Relaxed structures from a DFT study of Sn on B's site beside an adatom of H in free-standing monolayer h-BN

They can include metastable forms and reference structures, such as a clean host or a free molecule. Learned potentials proposed many of the starting structures, and made any amorphous part.

A slab (B80HN81Sn, charge +2, net moment 2 μB), relaxed in r2SCAN+rVV10:
163
Lattice="22.4948 0 0 -11.2474 19.4811 0 0 0 16" pbc="T T F"
H 10.732 19.187 6.789
N -3.749 7.94 7.038
N 16.246 7.937 7.047
B -4.999 8.66 7.029
B -2.498 8.661 7.04
N -4.997 10.102 7.018
N -2.497 10.103 7.028
N 14.998 10.1 7.043
B -6.247 10.821 7.032
B -3.747 10.823 7.024
B -1.248 10.824 7.049
N -6.245 12.264 7.048
N -3.746 12.266 7.04
B 14.994 4.331 7.149
N -2.501 5.781 7.112
N 14.996 5.773 7.112
N 17.495 5.775 7.096
B -3.751 6.499 7.077
B -1.25 6.499 7.123
B 13.745 6.494 7.114
B 16.245 6.496 7.081
N -1.248 7.939 7.072
N 1.253 7.938 7.136
N 11.247 7.935 7.135
N 13.746 7.936 7.085
B 0.003 8.66 7.089
B 2.502 8.66 7.146
B 9.997 8.656 7.149
B 12.497 8.656 7.101
B 14.997 8.658 7.055
N 0.003 10.102 7.069
N 2.502 10.101 7.121
N 9.998 10.098 7.136
N 12.498 10.099 7.09
B 1.253 10.824 7.094
B 3.751 10.822 7.138
B 11.248 10.819 7.117
B 13.748 10.82 7.069
N -1.247 12.266 7.061
N 1.252 12.266 7.1
N 3.751 12.265 7.14
N 11.25 12.262 7.134
N 13.75 12.263 7.087
B -7.493 12.982 7.083
B -4.995 12.986 7.059
B -2.497 12.987 7.064
B 0.003 12.988 7.091
B 2.501 12.988 7.129
B 12.5 12.981 7.136
N -7.49 14.424 7.128
N -4.995 14.43 7.103
N -2.497 14.431 7.1
N 0.002 14.431 7.118
N 2.501 14.43 7.149
B -3.745 15.152 7.126
B -1.247 15.153 7.126
B 1.252 15.152 7.147
B 9.999 0.001 7.218
B 12.496 0.001 7.201
B 14.99 0.003 7.216
N 9.996 1.444 7.232
N 12.495 1.444 7.201
N 14.995 1.446 7.204
N 17.494 1.448 7.238
B 11.246 2.165 7.212
B 13.744 2.167 7.193
B 16.242 2.169 7.2
N 11.246 3.608 7.205
N 13.745 3.609 7.173
N 16.244 3.611 7.166
N 18.744 3.615 7.21
B -2.505 4.346 7.196
B 9.997 4.329 7.223
B 12.495 4.33 7.175
B 17.491 4.334 7.153
N 0.003 5.779 7.205
N 9.996 5.771 7.201
N 12.496 5.772 7.15
B 1.255 6.499 7.2
B 3.752 6.495 7.246
B 6.248 6.492 7.246
B 8.747 6.492 7.211
B 11.246 6.493 7.161
N 3.751 7.936 7.187
N 6.249 7.934 7.202
N 8.748 7.934 7.181
B 5.001 8.657 7.181
B 7.499 8.656 7.181
N 5 10.099 7.157
N 7.499 10.098 7.163
B 6.249 10.82 7.161
B 8.749 10.819 7.152
N 6.249 12.262 7.165
N 8.75 12.263 7.161
B 5 12.986 7.161
B 7.498 12.98 7.177
B 10.001 12.982 7.166
N 5 14.429 7.179
N 7.497 14.423 7.206
N 10.002 14.427 7.212
N 12.503 14.425 7.202
B -8.735 15.138 7.205
B -6.242 15.148 7.152
B 6.248 15.148 7.203
B 8.746 15.133 7.232
B 3.75 15.152 7.176
N -6.24 16.592 7.24
N -3.745 16.595 7.18
N -1.248 16.595 7.163
N 1.251 16.595 7.173
N 3.749 16.595 7.197
N 6.248 16.594 7.221
B -4.99 17.317 7.24
B -2.496 17.317 7.19
B 0.002 17.317 7.178
B 2.499 17.318 7.193
B 4.996 17.317 7.219
B 7.491 17.312 7.243
N 9.941 18.728 7.227
N -2.498 18.76 7.228
N 0 18.76 7.197
N 2.497 18.761 7.205
N 4.992 18.761 7.235
B 7.502 0 7.282
B 17.478 0.007 7.254
B 19.951 0.019 7.273
N 7.496 1.443 7.31
B 8.746 2.164 7.269
B 18.74 2.174 7.274
N -1.257 3.636 7.315
N 6.246 3.606 7.349
N 8.746 3.607 7.265
B 0.003 4.344 7.331
B 7.497 4.328 7.288
N 2.502 5.775 7.268
N 4.998 5.769 7.284
N 7.497 5.77 7.252
B 11.254 15.142 7.262
N -8.726 16.573 7.33
N 8.743 16.579 7.259
B 9.993 17.269 7.269
N -4.993 18.759 7.305
N 7.482 18.763 7.269
N 19.998 1.454 7.384
B 6.246 2.163 7.372
N 1.254 3.624 7.45
N 3.746 3.604 7.445
B 2.502 4.338 7.385
B 4.997 4.327 7.358
N 11.259 16.591 7.38
B -7.482 17.31 7.355
B -6.239 19.478 7.41
N 4.995 1.441 7.459
B -1.256 2.217 7.548
N -7.481 18.754 7.471
B 3.741 2.16 7.552
B -9.956 17.285 7.553
N 2.491 1.439 7.749
B 1.237 2.204 7.73
B -8.721 19.451 7.739
N -0.037 1.59 7.96
N -9.891 18.654 7.964
Sn 11.064 19.379 9.211

A slab (B80HN81Sn, charge +1, net moment 1 μB), relaxed in r2SCAN+rVV10:
163
Lattice="22.4948 0 0 -11.2474 19.4811 0 0 0 16" pbc="T T F"
H 10.739 19.188 6.797
N 14.996 5.773 7.045
B -3.752 6.498 7.045
B 13.745 6.494 7.036
B 16.245 6.495 7.03
N -3.749 7.939 6.998
N -1.248 7.938 7.029
N 11.247 7.935 7.05
N 13.746 7.936 7.016
N 16.246 7.937 6.995
B -5 8.66 6.981
B -2.498 8.659 6.994
B 0.001 8.658 7.034
B 12.497 8.656 7.03
B 14.996 8.657 6.997
N -4.998 10.101 6.961
N -2.498 10.102 6.967
N 0.001 10.1 7.002
N 2.501 10.1 7.046
N 12.497 10.1 7.033
N 14.997 10.1 6.987
B -6.247 10.821 6.972
B -3.749 10.822 6.958
B -1.249 10.824 6.977
B 1.252 10.822 7.018
B 13.748 10.821 7.015
N -6.247 12.264 6.98
N -3.748 12.266 6.958
N -1.249 12.266 6.971
N 1.251 12.265 7.012
N 13.748 12.264 7.036
B -7.496 12.983 7.021
B -4.997 12.987 6.976
B -2.498 12.987 6.968
B 0 12.987 6.994
B 2.5 12.987 7.041
N -4.997 14.431 7.005
N -2.499 14.432 6.987
N 0 14.431 7.006
B -3.748 15.152 7.012
B -1.249 15.154 7.006
B 1.25 15.152 7.038
N -1.25 16.596 7.032
B 9.997 0.002 7.089
B 12.494 0.001 7.09
B 14.988 0.002 7.139
N 9.995 1.444 7.105
N 12.495 1.444 7.093
N 14.995 1.445 7.129
B 8.746 2.165 7.141
B 11.244 2.165 7.093
B 13.744 2.167 7.1
B 16.243 2.169 7.149
N 8.746 3.607 7.139
N 11.246 3.608 7.087
N 13.745 3.608 7.082
N 16.245 3.61 7.115
B 9.996 4.33 7.102
B 12.496 4.329 7.072
B 14.993 4.331 7.079
B 17.492 4.334 7.117
N -2.501 5.779 7.087
N 7.497 5.77 7.141
N 9.997 5.771 7.087
N 12.496 5.772 7.054
N 17.495 5.774 7.058
B -1.25 6.498 7.089
B 1.255 6.497 7.149
B 6.248 6.492 7.148
B 8.748 6.491 7.102
B 11.246 6.492 7.061
N 1.252 7.936 7.079
N 3.75 7.935 7.111
N 6.248 7.934 7.111
N 8.748 7.934 7.085
B 2.502 8.659 7.077
B 5.001 8.656 7.099
B 7.497 8.655 7.093
B 9.997 8.656 7.067
N 4.999 10.099 7.079
N 7.498 10.098 7.09
N 9.998 10.099 7.072
B 3.749 10.821 7.061
B 6.248 10.819 7.09
B 8.749 10.818 7.092
B 11.247 10.819 7.064
N 3.749 12.265 7.062
N 6.248 12.262 7.104
N 8.749 12.263 7.118
N 11.249 12.263 7.096
B 4.999 12.984 7.093
B 7.496 12.978 7.131
B 10 12.981 7.132
B 12.5 12.981 7.095
N -7.493 14.426 7.058
N 2.5 14.43 7.054
N 4.998 14.429 7.115
B -8.738 15.142 7.147
B -6.244 15.149 7.061
B 3.747 15.15 7.095
N -6.243 16.595 7.138
N -3.748 16.597 7.055
N 1.249 16.595 7.057
N 3.748 16.595 7.116
B -4.994 17.319 7.124
B -2.497 17.318 7.059
B -0.001 17.317 7.053
B 2.497 17.318 7.093
N -2.5 18.761 7.095
N -0.002 18.76 7.073
N 2.496 18.76 7.106
B 7.499 0.001 7.155
B 17.477 0.006 7.22
N 7.495 1.444 7.185
N 17.495 1.447 7.205
N 6.248 3.607 7.242
N 18.744 3.613 7.188
B -2.503 4.342 7.175
B 7.496 4.328 7.172
N 0.002 5.777 7.167
N 2.502 5.774 7.208
N 4.998 5.769 7.195
B 3.751 6.494 7.171
N 7.495 14.422 7.171
N 10.001 14.427 7.189
N 12.501 14.426 7.162
B 6.246 15.147 7.157
B 8.744 15.132 7.209
B 11.254 15.143 7.233
N 6.246 16.593 7.182
N 8.741 16.578 7.244
B 4.993 17.316 7.16
B 7.489 17.311 7.221
N 9.939 18.725 7.212
N -4.996 18.761 7.187
N 4.991 18.76 7.179
B 5.009 0 7.311
B 19.952 0.017 7.26
B 6.246 2.166 7.262
B 18.742 2.174 7.253
N -1.256 3.632 7.288
B 0.002 4.342 7.294
B 2.505 4.337 7.327
B 4.999 4.326 7.269
N -8.73 16.577 7.262
B -7.486 17.312 7.269
B 9.991 17.27 7.252
N 7.481 18.761 7.251
N 4.997 1.443 7.367
N 19.998 1.452 7.369
N 1.256 3.621 7.403
N 3.749 3.605 7.375
N 11.258 16.592 7.353
N -7.483 18.757 7.384
B -1.25 2.212 7.524
B 3.743 2.16 7.481
B -9.956 17.291 7.505
N 2.499 1.441 7.689
B 1.246 2.198 7.682
B -8.72 19.458 7.671
N -0.028 1.591 7.939
N -9.881 18.657 7.926
Sn 11.089 19.38 9.203

A slab (B80HN81Sn, charge +1, net moment 1 μB), relaxed in r2SCAN+rVV10:
163
Lattice="22.4948 0 0 -11.2474 19.4811 0 0 0 16" pbc="T T F"
H -10.743 19.188 6.794
B 6.25 6.495 7.044
N 3.749 7.939 7.025
N 6.249 7.937 7.021
B 2.498 8.66 7.031
B 4.999 8.66 7.013
B 7.499 8.658 7.03
N 2.498 10.102 7.017
N 4.998 10.102 7.005
N 7.498 10.101 7.027
B 1.249 10.824 7.035
B 3.749 10.823 7.009
B 6.247 10.821 7.017
N 1.249 12.267 7.035
N 3.748 12.267 7.017
N 6.246 12.265 7.031
B 2.498 12.987 7.032
B 4.997 12.988 7.033
B 7.507 0.002 7.143
B 10.001 0.002 7.122
B 12.498 0.002 7.145
N 7.5 1.445 7.129
N 10 1.444 7.122
B 6.252 2.169 7.137
B 8.751 2.168 7.114
B 11.251 2.165 7.136
N 6.25 3.61 7.107
N 8.75 3.609 7.098
N 11.249 3.608 7.132
B 5.002 4.334 7.109
B 7.502 4.331 7.086
B 9.999 4.33 7.104
N 2.5 5.779 7.093
N 4.999 5.774 7.061
N 7.499 5.773 7.06
N 9.999 5.772 7.09
N 12.498 5.772 7.145
B 1.249 6.499 7.111
B 3.751 6.498 7.056
B 8.75 6.495 7.064
B 11.249 6.493 7.11
N -1.252 7.937 7.13
N 1.248 7.938 7.065
N 8.748 7.936 7.051
N 11.248 7.936 7.099
N 13.747 7.935 7.149
B -2.502 8.66 7.139
B -0.001 8.659 7.083
B 9.997 8.656 7.073
B 12.497 8.657 7.122
N -4.999 10.099 7.145
N -2.501 10.101 7.111
N -0.002 10.101 7.06
N 9.997 10.1 7.076
N 12.497 10.099 7.122
N 14.996 10.099 7.149
B -6.249 10.82 7.148
B -3.749 10.822 7.124
B -1.252 10.823 7.08
B 8.747 10.821 7.057
B 11.247 10.819 7.108
B 13.746 10.818 7.142
N -3.749 12.265 7.119
N -1.25 12.266 7.075
N 8.746 12.264 7.078
N 11.246 12.263 7.133
B -4.999 12.984 7.14
B -2.5 12.988 7.098
B 0 12.987 7.058
B 7.495 12.983 7.067
B 9.995 12.981 7.131
N -4.998 14.429 7.148
N -2.499 14.431 7.103
N 0 14.431 7.068
N 2.499 14.432 7.054
N 4.997 14.431 7.065
N 7.493 14.426 7.104
B 6.244 15.149 7.115
B -3.747 15.151 7.13
B -1.25 15.152 7.091
B 1.249 15.154 7.07
B 3.748 15.152 7.077
N -3.748 16.595 7.138
N -1.249 16.596 7.103
N 1.25 16.596 7.095
N 3.748 16.597 7.121
B -2.497 17.318 7.122
B 0.001 17.317 7.105
B 2.497 17.318 7.124
N -2.496 18.761 7.126
N 0.002 18.761 7.12
B 2.542 0.017 7.241
B 5.017 0.006 7.204
B 14.995 0.001 7.22
N 5 1.447 7.185
N 12.5 1.444 7.16
B 3.753 2.174 7.232
B 13.748 2.165 7.204
N 3.75 3.613 7.172
N 13.749 3.608 7.203
B 2.503 4.342 7.169
B 12.499 4.33 7.158
B 14.998 4.328 7.241
N -0.003 5.777 7.192
N 14.997 5.771 7.211
B -3.751 6.495 7.232
B -1.255 6.497 7.191
B 13.747 6.492 7.167
B 16.246 6.492 7.218
N -3.75 7.936 7.177
N 16.246 7.934 7.181
B 14.997 8.655 7.159
B 17.494 8.657 7.167
N -6.248 12.262 7.151
N 13.746 12.263 7.157
B 12.495 12.982 7.164
B 14.999 12.979 7.168
N -7.495 14.423 7.193
N 9.994 14.426 7.193
N 12.494 14.427 7.209
B -6.246 15.147 7.176
B 8.738 15.142 7.183
B 13.751 15.133 7.222
N -8.741 16.579 7.242
N -6.246 16.594 7.185
N 6.243 16.595 7.193
B -7.489 17.311 7.214
B -4.994 17.316 7.166
B 4.994 17.319 7.186
N -9.939 18.725 7.2
N -7.481 18.762 7.232
N -4.991 18.761 7.173
N 2.5 18.761 7.159
N 4.996 18.761 7.25
N 15 1.444 7.251
N 2.496 1.452 7.348
B 16.249 2.166 7.327
N 1.256 3.632 7.284
N 16.247 3.607 7.309
B -0.002 4.342 7.308
B 17.496 4.326 7.331
N -2.502 5.775 7.257
N 17.496 5.769 7.262
B 11.241 15.144 7.253
N 8.73 16.578 7.296
B 7.486 17.312 7.314
B 12.504 17.271 7.251
B 17.486 0.001 7.366
N 17.499 1.443 7.424
N -1.255 3.621 7.427
N 18.747 3.605 7.426
B -2.505 4.337 7.369
N 11.238 16.593 7.364
N 7.484 18.757 7.43
B 1.252 2.211 7.515
B 18.753 2.16 7.529
B 9.958 17.292 7.527
N 20 1.441 7.722
B -1.243 2.197 7.701
B 8.723 19.459 7.705
N 0.034 1.589 7.94
N 9.888 18.658 7.948
Sn -11.068 19.381 9.206

A slab (B80HN81Sn), relaxed in r2SCAN+rVV10:
163
Lattice="22.4948 0 0 -11.2474 19.4811 0 0 0 16" pbc="T T F"
H -10.759 19.201 6.808
B 3.749 6.498 7.036
B 6.249 6.495 7.034
N 1.247 7.939 7.03
N 3.749 7.94 6.99
N 6.249 7.937 6.996
N 8.749 7.936 7.037
B -0.003 8.659 7.048
B 2.497 8.66 6.991
B 4.998 8.659 6.977
B 7.499 8.658 7.004
N -0.003 10.103 7.018
N 2.497 10.103 6.968
N 4.997 10.102 6.957
N 7.498 10.101 6.989
B -1.252 10.823 7.044
B 1.247 10.824 6.988
B 3.747 10.824 6.958
B 6.247 10.822 6.97
B 8.747 10.821 7.021
N -1.252 12.267 7.039
N 1.247 12.267 6.989
N 3.746 12.267 6.963
N 6.246 12.265 6.977
N 8.746 12.264 7.036
B -0.002 12.988 7.02
B 2.497 12.989 6.984
B 4.996 12.989 6.98
B 7.494 12.985 7.018
N -0.002 14.432 7.038
N 2.497 14.432 7.012
N 4.995 14.431 7.016
B 1.248 15.154 7.041
B 3.746 15.154 7.038
B 10.001 0.002 7.139
N 10 1.444 7.146
B 8.751 2.167 7.14
N 6.25 3.61 7.127
N 8.75 3.609 7.12
B 5 4.333 7.12
B 7.501 4.331 7.101
B 10.001 4.329 7.124
N 2.5 5.781 7.078
N 4.999 5.775 7.054
N 7.5 5.773 7.063
N 10 5.772 7.101
B 1.246 6.497 7.09
B 8.75 6.494 7.064
B 11.25 6.492 7.117
N -1.252 7.938 7.104
N 11.249 7.935 7.095
N 13.748 7.934 7.15
B -2.502 8.658 7.114
B 9.999 8.656 7.058
B 12.499 8.655 7.116
N -4.999 10.099 7.126
N -2.501 10.102 7.081
N 9.998 10.1 7.05
N 12.497 10.099 7.107
N 14.997 10.098 7.136
B -6.248 10.819 7.131
B -3.75 10.822 7.1
B 11.247 10.82 7.086
B 13.747 10.819 7.126
N -6.248 12.262 7.133
N -3.751 12.266 7.094
N 11.246 12.263 7.107
N 13.746 12.263 7.138
B -4.999 12.985 7.121
B -2.501 12.987 7.072
B 9.995 12.984 7.1
B 12.494 12.983 7.143
N -5 14.43 7.134
N -2.501 14.431 7.084
N 7.491 14.425 7.058
B -3.749 15.152 7.118
B -1.251 15.153 7.072
B 6.244 15.153 7.073
N -3.749 16.596 7.137
N -1.25 16.596 7.097
N 1.248 16.596 7.078
N 3.746 16.596 7.094
B -2.498 17.318 7.126
B 0 17.318 7.101
B 2.498 17.318 7.109
N -2.497 18.761 7.142
N 0.001 18.761 7.13
B 2.536 0.022 7.247
B 5.013 0.006 7.22
B 7.504 0.003 7.163
B 12.5 0.001 7.157
B 14.998 0 7.224
N 5 1.448 7.209
N 7.5 1.445 7.154
N 12.501 1.444 7.181
B 6.251 2.169 7.162
B 11.252 2.165 7.161
B 13.753 2.164 7.226
N 3.751 3.614 7.188
N 11.25 3.608 7.156
N 13.75 3.607 7.229
B 2.501 4.343 7.171
B 12.501 4.328 7.181
N -0.003 5.78 7.177
N 12.499 5.771 7.161
N 14.999 5.769 7.228
B -3.749 6.492 7.228
B -1.253 6.496 7.176
B 13.75 6.491 7.179
B 16.25 6.489 7.225
N -3.75 7.935 7.163
N 16.247 7.933 7.178
B -4.999 8.655 7.155
B 14.998 8.654 7.154
B 14.997 12.98 7.15
N -7.497 14.424 7.178
N 9.993 14.425 7.166
N 12.493 14.427 7.19
B -6.248 15.149 7.165
B 8.737 15.144 7.151
B 11.239 15.147 7.238
B 13.748 15.136 7.208
N -8.744 16.581 7.229
N -6.249 16.595 7.18
N 6.24 16.594 7.161
B -7.495 17.314 7.208
B -4.996 17.318 7.17
B 4.995 17.318 7.164
B 12.496 17.274 7.239
N -9.941 18.727 7.176
N -7.484 18.763 7.237
N -4.992 18.761 7.189
N 2.5 18.761 7.159
N 4.997 18.76 7.242
N 15.002 1.443 7.269
B 3.749 2.175 7.257
N 1.256 3.636 7.292
N 16.25 3.605 7.337
B -0.004 4.341 7.309
B 15.001 4.326 7.264
N -2.501 5.773 7.251
N 17.499 5.768 7.271
N 8.726 16.575 7.273
B 7.485 17.314 7.293
N 17.502 1.441 7.444
N 2.496 1.455 7.376
B 16.255 2.162 7.35
N -1.252 3.621 7.44
N 18.751 3.603 7.447
B -2.499 4.332 7.377
B 17.503 4.323 7.352
N 11.235 16.591 7.36
N 7.485 18.754 7.429
B 6.246 19.479 7.369
B 9.949 17.292 7.54
B 1.246 2.218 7.556
B 18.761 2.155 7.557
B -1.23 2.197 7.746
B 8.729 19.446 7.738
N 20.005 1.436 7.77
N 0.045 1.596 7.985
N 9.886 18.642 7.975
Sn -11.069 19.371 9.192

A slab (B80HN81Sn, charge +1, net moment 1 μB), relaxed in HSE06:
163
Lattice="22.4557 0 0 -11.2278 19.4472 0 0 0 16" pbc="T T F"
H -10.672 19.178 6.781
B 6.239 6.482 7.04
N 3.742 7.923 7.019
N 6.237 7.922 7.013
N 8.732 7.922 7.036
B 2.494 8.644 7.024
B 4.99 8.642 7.005
B 7.485 8.64 7.018
N -0.001 10.083 7.044
N 2.494 10.084 7.006
N 4.989 10.083 6.996
N 7.484 10.082 7.016
B 1.247 10.804 7.02
B 3.742 10.803 7
B 6.236 10.799 7.009
B 8.731 10.797 7.04
N 1.248 12.245 7.02
N 3.743 12.245 7.01
N 6.236 12.242 7.029
B 0 12.965 7.038
B 2.494 12.964 7.023
B 4.988 12.962 7.034
N 0.001 14.406 7.049
N 2.496 14.407 7.047
B 7.496 0.004 7.134
B 9.984 0.003 7.105
B 12.473 0.003 7.13
N 7.487 1.442 7.127
N 9.982 1.442 7.105
N 12.476 1.442 7.142
B 6.245 2.167 7.15
B 8.736 2.164 7.105
B 11.228 2.163 7.118
N 6.239 3.603 7.118
N 8.734 3.602 7.089
N 11.228 3.602 7.112
B 4.995 4.326 7.124
B 7.488 4.324 7.083
B 9.981 4.323 7.089
B 12.474 4.323 7.136
N 2.495 5.766 7.104
N 4.99 5.762 7.066
N 7.485 5.762 7.053
N 9.98 5.762 7.074
N 12.475 5.762 7.121
B 1.247 6.487 7.112
B 3.744 6.486 7.059
B 8.733 6.481 7.051
B 11.227 6.481 7.088
B 13.721 6.481 7.136
N -3.745 7.922 7.145
N -1.25 7.923 7.115
N 1.246 7.923 7.059
N 11.227 7.921 7.075
N 13.722 7.921 7.112
N 16.217 7.921 7.138
B -2.497 8.644 7.114
B -0.001 8.644 7.071
B 9.98 8.639 7.052
B 12.475 8.639 7.088
B 14.969 8.64 7.114
B 17.464 8.642 7.128
N -4.991 10.081 7.104
N -2.496 10.083 7.086
N 9.979 10.081 7.051
N 12.474 10.081 7.081
N 14.97 10.081 7.099
B -3.743 10.802 7.091
B -1.248 10.804 7.059
B 11.227 10.796 7.071
B 13.723 10.797 7.092
B 16.218 10.798 7.101
N -6.237 12.24 7.104
N -3.743 12.243 7.086
N -1.248 12.244 7.052
N 8.731 12.241 7.063
N 11.226 12.241 7.086
N 13.722 12.241 7.101
B -4.988 12.96 7.1
B -2.494 12.964 7.07
B 7.481 12.954 7.066
B 9.978 12.951 7.096
B 12.475 12.953 7.106
B 14.974 12.953 7.114
N -7.482 14.397 7.142
N -4.989 14.404 7.112
N -2.494 14.405 7.075
N 4.99 14.406 7.076
N 7.481 14.399 7.119
N 12.473 14.402 7.14
B -6.232 15.119 7.138
B -3.739 15.124 7.1
B -1.246 15.126 7.067
B 1.247 15.127 7.058
B 3.739 15.126 7.082
B 6.232 15.119 7.133
N -3.74 16.566 7.113
N -1.246 16.567 7.08
N 1.248 16.568 7.084
N 3.742 16.568 7.129
B -4.98 17.286 7.148
B -2.491 17.287 7.1
B 0 17.288 7.088
B 2.491 17.289 7.12
N -2.491 18.728 7.11
N 0.001 18.728 7.103
B 5.016 0.007 7.216
B 14.96 0.004 7.216
N 4.993 1.444 7.212
N 14.969 1.442 7.236
B 13.719 2.164 7.184
N 3.745 3.605 7.2
N 13.722 3.602 7.179
B 2.5 4.334 7.19
B 14.966 4.324 7.21
N -2.499 5.764 7.231
N -0.002 5.767 7.188
N 14.969 5.761 7.178
N 17.464 5.76 7.225
B -1.251 6.487 7.177
B 16.215 6.482 7.179
B 18.708 6.485 7.199
N 9.977 14.401 7.15
B 8.723 15.103 7.182
B 11.225 15.108 7.175
B 13.731 15.102 7.166
N -8.723 16.549 7.208
N -6.234 16.564 7.161
N 6.235 16.567 7.217
B 12.496 17.238 7.217
B -7.469 17.28 7.201
B 4.979 17.289 7.202
N -7.464 18.727 7.249
N -4.98 18.728 7.167
N 2.493 18.729 7.152
B 2.552 0.02 7.29
B 3.752 2.172 7.271
B 16.21 2.167 7.301
N 1.252 3.621 7.304
N 16.215 3.602 7.276
B -2.504 4.333 7.336
B -0.002 4.338 7.305
B 17.461 4.324 7.293
N 8.72 16.55 7.302
N 11.222 16.566 7.264
B 7.465 17.28 7.332
N -9.923 18.693 7.258
N 4.982 18.728 7.261
B 17.44 0.007 7.369
N 2.495 1.447 7.403
N 17.463 1.442 7.396
N -1.255 3.616 7.406
N 18.71 3.601 7.382
B 9.958 17.238 7.437
N 7.464 18.726 7.442
B 1.248 2.206 7.532
B 18.706 2.168 7.475
B 19.906 0.007 7.644
N 19.959 1.442 7.651
B -1.24 2.203 7.661
N 0.016 1.569 7.907
N 9.866 18.63 7.89
Sn -11.035 19.395 9.219

A slab (B80HN81Sn, charge +2), relaxed in HSE06:
163
Lattice="22.4557 0 0 -11.2278 19.4472 0 0 0 16" pbc="T T F"
H -10.723 19.153 6.797
N 3.743 7.925 6.926
N 6.238 7.924 6.931
B 2.494 8.644 6.922
B 4.992 8.646 6.917
B 7.488 8.642 6.941
N 0 10.083 6.933
N 2.495 10.084 6.904
N 4.99 10.084 6.907
N 7.485 10.084 6.941
B 1.248 10.806 6.914
B 3.744 10.804 6.905
B 6.236 10.802 6.927
N -1.247 12.244 6.95
N 1.248 12.245 6.917
N 3.742 12.245 6.915
N 6.237 12.244 6.947
B 0.002 12.964 6.938
B 2.494 12.964 6.923
B 4.99 12.966 6.942
N 2.496 14.407 6.949
B 9.982 0.001 7.031
B 12.477 0.004 7.046
N 9.983 1.442 7.032
B 8.736 2.164 7.031
B 11.232 2.161 7.039
N 6.239 3.604 7.033
N 8.735 3.603 7.013
N 11.23 3.602 7.033
B 4.994 4.327 7.034
B 7.489 4.322 7.004
B 9.981 4.322 7.011
N 2.497 5.769 7.003
N 4.991 5.764 6.978
N 7.486 5.763 6.974
N 9.982 5.762 6.995
N 12.477 5.762 7.036
B 1.249 6.488 7.007
B 3.746 6.486 6.965
B 6.238 6.483 6.957
B 8.734 6.485 6.973
B 11.231 6.481 7.008
N -3.743 7.922 7.043
N -1.249 7.922 7.001
N 1.247 7.924 6.95
N 8.734 7.923 6.96
N 11.229 7.922 7
N 13.724 7.921 7.035
B -2.497 8.645 7.005
B 0.001 8.643 6.958
B 9.979 8.641 6.98
B 12.476 8.644 7.018
B 14.973 8.64 7.04
B 17.463 8.641 7.035
N -4.99 10.082 7.016
N -2.495 10.083 6.977
N 9.98 10.083 6.989
N 12.476 10.082 7.026
N 14.971 10.082 7.036
B -6.237 10.803 7.031
B -3.741 10.802 6.995
B -1.25 10.803 6.95
B 8.733 10.804 6.975
B 11.229 10.801 7.022
B 13.721 10.8 7.042
N -6.236 12.241 7.045
N -3.742 12.243 6.998
N 8.732 12.243 7.004
B -4.99 12.962 7.032
B -2.495 12.966 6.979
B 7.484 12.961 6.993
N -2.494 14.405 6.994
N 0.001 14.406 6.955
N 4.99 14.406 6.977
N 7.48 14.401 7.035
B -3.739 15.124 7.033
B -1.248 15.125 6.983
B 1.248 15.129 6.963
B 3.744 15.125 6.981
B 6.234 15.122 7.037
N -1.246 16.566 7.003
N 1.249 16.567 6.992
N 3.743 16.568 7.026
B -2.492 17.289 7.032
B 0.003 17.286 7.005
B 2.493 17.287 7.025
N -2.491 18.728 7.042
N 0.003 18.728 7.023
B 7.495 0.001 7.068
B 14.971 0 7.121
N 4.991 1.445 7.13
N 7.487 1.443 7.054
N 12.478 1.442 7.059
N 14.974 1.442 7.146
B 6.24 2.164 7.069
B 13.724 2.161 7.098
N 3.744 3.607 7.105
N 13.725 3.602 7.092
B 2.498 4.333 7.093
B 12.477 4.324 7.051
B 14.973 4.32 7.123
N -2.497 5.764 7.136
N -0.002 5.766 7.086
N 14.972 5.761 7.09
N 17.467 5.759 7.135
B -3.743 6.483 7.104
B -1.253 6.485 7.071
B 13.722 6.48 7.051
B 16.219 6.482 7.091
N 16.219 7.92 7.053
N 11.227 12.242 7.057
N 13.722 12.242 7.069
B -7.481 12.957 7.078
B 9.977 12.96 7.062
B 12.474 12.962 7.091
N -7.481 14.397 7.118
N -4.988 14.404 7.053
N 9.977 14.401 7.136
B -6.234 15.122 7.099
B 8.725 15.118 7.124
N -6.234 16.564 7.123
N -3.74 16.566 7.052
N 6.234 16.566 7.116
B -4.985 17.286 7.095
B 4.986 17.291 7.097
N -4.981 18.728 7.108
N 2.496 18.728 7.06
B 2.538 0.015 7.221
B 5.009 0.007 7.152
B 3.747 2.169 7.18
B 16.221 2.164 7.218
N 1.254 3.625 7.213
N 16.219 3.601 7.192
B 0 4.333 7.217
B 17.465 4.319 7.211
N 12.473 14.403 7.152
B 11.224 15.118 7.207
B 13.727 15.106 7.166
N -8.724 16.549 7.207
N 8.716 16.55 7.243
B 12.484 17.242 7.233
B -7.474 17.28 7.172
B 7.475 17.281 7.244
N -9.919 18.692 7.203
N -7.466 18.729 7.197
N 4.987 18.729 7.158
B 17.455 0.001 7.276
N 17.468 1.442 7.324
N 2.493 1.451 7.314
N -1.253 3.616 7.332
N 18.714 3.6 7.315
B -2.5 4.332 7.259
N 11.219 16.563 7.337
B 18.722 2.157 7.43
N 7.47 18.726 7.351
B 1.249 2.209 7.462
B 9.94 17.263 7.486
N 19.963 1.441 7.635
B -1.243 2.197 7.62
B 8.706 19.428 7.632
N 0.028 1.593 7.887
N 9.863 18.63 7.904
Sn -11.084 19.374 9.203
